Relaxed structures: Fm-3m Li2O(111) on Fm-3m CeO2(111)

4 cells of Li2O(111) on 3 of CeO2(111), with [1-10] along [1-21]; the film is strained by +2.9% and +2.9% in the plane and −1.2% along its normal. The learned potential PET-MAD placed the film on the substrate, for up to three pairs of terminations. DFT then relaxed up to 6 Å on each side of the interface, with the rest of the substrate held and the rest of the film rigid, and the same atoms of each slab alone.

The interface (18 Ce, 56 Li and 64 O atoms), relaxed in r2SCAN+rVV10:
138
Lattice="0 6.6408 0 -5.7511 -3.3204 0 0 0 50.4" pbc="T T F"
O -3.83 0.001 7.256
O -5.747 3.322 7.256
O -1.913 3.322 7.256
Ce -5.749 1.106 8.011
Ce -1.915 1.106 8.011
Ce -3.832 4.427 8.011
O -5.749 -1.106 8.809
O -1.915 -1.106 8.809
O -3.832 2.215 8.809
O -3.833 -2.213 10.33
O -5.75 1.108 10.33
O -1.916 1.108 10.33
Ce -1.919 -1.105 11.126
Ce -3.836 2.216 11.126
Ce -0.002 2.216 11.126
O -3.834 0 11.9
O 0 0 11.9
O -1.917 3.32 11.9
O -1.917 -1.107 13.463
O -3.834 2.214 13.463
O 0 2.214 13.463
Ce -3.834 0 14.245
Ce 0 0 14.245
Ce -1.917 3.32 14.245
O -3.834 -2.214 15.028
O -1.917 1.107 15.028
O 0 4.427 15.028
O -3.834 0 16.593
O 0 0 16.593
O -1.917 3.32 16.593
Ce -3.834 -2.214 17.376
Ce -1.917 1.107 17.376
Ce 0 4.427 17.376
O -1.917 -1.107 18.159
O -3.834 2.214 18.159
O 0 2.214 18.159
O -3.837 -2.216 19.725
O -5.749 1.106 19.725
O -1.919 1.11 19.725
Ce -1.918 -1.107 20.508
Ce -3.835 2.214 20.504
Ce -0.001 2.213 20.508
O -3.822 -0.017 21.302
O -0.022 -0.003 21.303
O -1.91 3.341 21.303
O -3.835 2.214 22.775
O -0.002 2.214 22.819
O -1.919 -1.106 22.894
Ce -3.84 0.007 23.613
Ce -5.744 3.321 23.613
Ce -1.923 3.312 23.614
O -5.647 1.094 24.382
O -1.961 1.205 24.382
O -3.901 4.342 24.382
Li -5.035 0.72 26.307
Li -1.945 1.929 26.314
Li -4.542 3.992 26.312
Li -1.92 -1.108 26.507
O -3.839 -0.996 26.989
O -0.858 0.495 26.985
O -3.84 2.211 27.03
O -1.064 3.811 26.985
Li -0.002 2.213 27.59
Li -3.03 0.566 27.67
Li -5.669 2.33 27.673
Li -2.824 3.743 27.668
Li -3.841 -1.129 28.94
Li -0.981 0.565 28.936
Li -0.948 3.879 28.936
Li -3.837 2.213 29.004
O -2.883 0.554 29.606
O -0.006 2.212 29.592
O -2.882 3.869 29.606
O -0.003 5.533 29.606
Li -4.81 -2.762 30.247
Li -1.921 -1.108 30.243
Li -4.8 0.539 30.247
Li -1.91 2.217 30.248
Li -2.882 0.552 31.548
Li -0.006 2.212 31.548
Li -2.882 3.872 31.548
Li -0.006 5.532 31.548
O -4.799 -2.769 32.199
O -1.923 -1.109 32.199
O -4.799 0.552 32.199
O -1.923 2.212 32.199
Li -3.84 -1.109 32.85
Li -0.965 0.552 32.85
Li -3.84 2.212 32.85
Li -0.965 3.872 32.85
Li -4.799 -2.769 34.152
Li -1.923 -1.109 34.152
Li -4.799 0.552 34.152
Li -1.923 2.212 34.152
O -3.84 -1.109 34.803
O -0.965 0.552 34.803
O -3.84 2.212 34.803
O -0.965 3.872 34.803
Li -2.882 0.552 35.455
Li -0.006 2.212 35.455
Li -2.882 3.872 35.455
Li -0.006 5.532 35.455
Li -3.84 -1.109 36.757
Li -0.965 0.552 36.757
Li -3.84 2.212 36.757
Li -0.965 3.872 36.757
O -2.882 0.552 37.408
O -0.006 2.212 37.408
O -2.882 3.872 37.408
O -0.006 5.532 37.408
Li -4.799 -2.769 38.059
Li -1.923 -1.109 38.059
Li -4.799 0.552 38.059
Li -1.923 2.212 38.059
Li -2.881 0.549 39.349
Li -0.005 2.209 39.349
Li -2.881 3.87 39.349
Li -0.005 5.53 39.349
O -4.794 0.551 39.99
O -1.918 2.211 39.99
O -4.794 3.871 39.99
O -1.918 5.532 39.99
Li -3.841 -1.113 40.633
Li -0.965 0.547 40.633
Li -3.841 2.208 40.633
Li -0.965 3.868 40.633
Li -4.796 0.55 41.928
Li -1.92 2.211 41.928
Li -4.796 3.871 41.928
Li -1.92 5.531 41.928
O -3.84 -1.113 42.577
O -0.964 0.548 42.577
O -3.84 2.208 42.577
O -0.964 3.868 42.577
Li -2.881 0.547 43.183
Li -0.006 2.207 43.183
Li -2.881 3.867 43.183
Li -0.006 5.527 43.183

The strained slab of Fm-3m Li2O(111) alone (56 Li and 28 O atoms), relaxed in r2SCAN+rVV10:
84
Lattice="0 6.6408 0 -5.7511 -3.3204 0 0 0 30.24" pbc="T T F"
Li -4.799 -2.77 6.718
Li -1.924 -1.109 6.718
Li -4.799 0.551 6.718
Li -1.924 2.211 6.718
O -3.84 -1.11 7.32
O -0.965 0.55 7.32
O -3.84 2.211 7.32
O -0.965 3.871 7.32
Li -2.882 0.551 7.974
Li -0.007 2.211 7.974
Li -2.882 3.871 7.974
Li -0.007 5.531 7.974
Li -3.841 -1.11 9.276
Li -0.965 0.55 9.276
Li -3.841 2.211 9.276
Li -0.965 3.871 9.276
O -2.882 0.55 9.922
O -0.006 2.211 9.922
O -2.882 3.871 9.922
O -0.006 5.531 9.922
Li -4.799 -2.77 10.569
Li -1.924 -1.11 10.569
Li -4.799 0.55 10.569
Li -1.924 2.211 10.569
Li -2.882 0.55 11.865
Li -0.007 2.211 11.865
Li -2.882 3.871 11.865
Li -0.007 5.531 11.865
O -4.799 -2.77 12.516
O -1.924 -1.11 12.516
O -4.799 0.55 12.516
O -1.924 2.211 12.516
Li -3.841 -1.11 13.167
Li -0.965 0.55 13.167
Li -3.841 2.211 13.167
Li -0.965 3.871 13.167
Li -4.799 -2.77 14.469
Li -1.924 -1.11 14.469
Li -4.799 0.55 14.469
Li -1.924 2.211 14.469
O -3.841 -1.11 15.12
O -0.965 0.55 15.12
O -3.841 2.211 15.12
O -0.965 3.871 15.12
Li -2.882 0.55 15.771
Li -0.007 2.211 15.771
Li -2.882 3.871 15.771
Li -0.007 5.531 15.771
Li -3.841 -1.11 17.073
Li -0.965 0.55 17.073
Li -3.841 2.211 17.073
Li -0.965 3.871 17.073
O -2.882 0.55 17.724
O -0.007 2.211 17.724
O -2.882 3.871 17.724
O -0.007 5.531 17.724
Li -4.799 -2.77 18.375
Li -1.924 -1.11 18.375
Li -4.799 0.55 18.375
Li -1.924 2.211 18.375
Li -2.881 0.548 19.666
Li -0.006 2.208 19.666
Li -2.881 3.869 19.666
Li -0.006 5.529 19.666
O -4.794 0.55 20.307
O -1.919 2.21 20.307
O -4.794 3.87 20.307
O -1.919 5.53 20.307
Li -3.841 -1.114 20.95
Li -0.966 0.546 20.95
Li -3.841 2.207 20.95
Li -0.966 3.867 20.95
Li -4.796 0.549 22.245
Li -1.921 2.21 22.245
Li -4.796 3.87 22.245
Li -1.921 5.53 22.245
O -3.84 -1.114 22.894
O -0.965 0.546 22.894
O -3.84 2.207 22.894
O -0.965 3.867 22.894
Li -2.882 0.546 23.5
Li -0.007 2.206 23.5
Li -2.882 3.866 23.5
Li -0.007 5.526 23.5
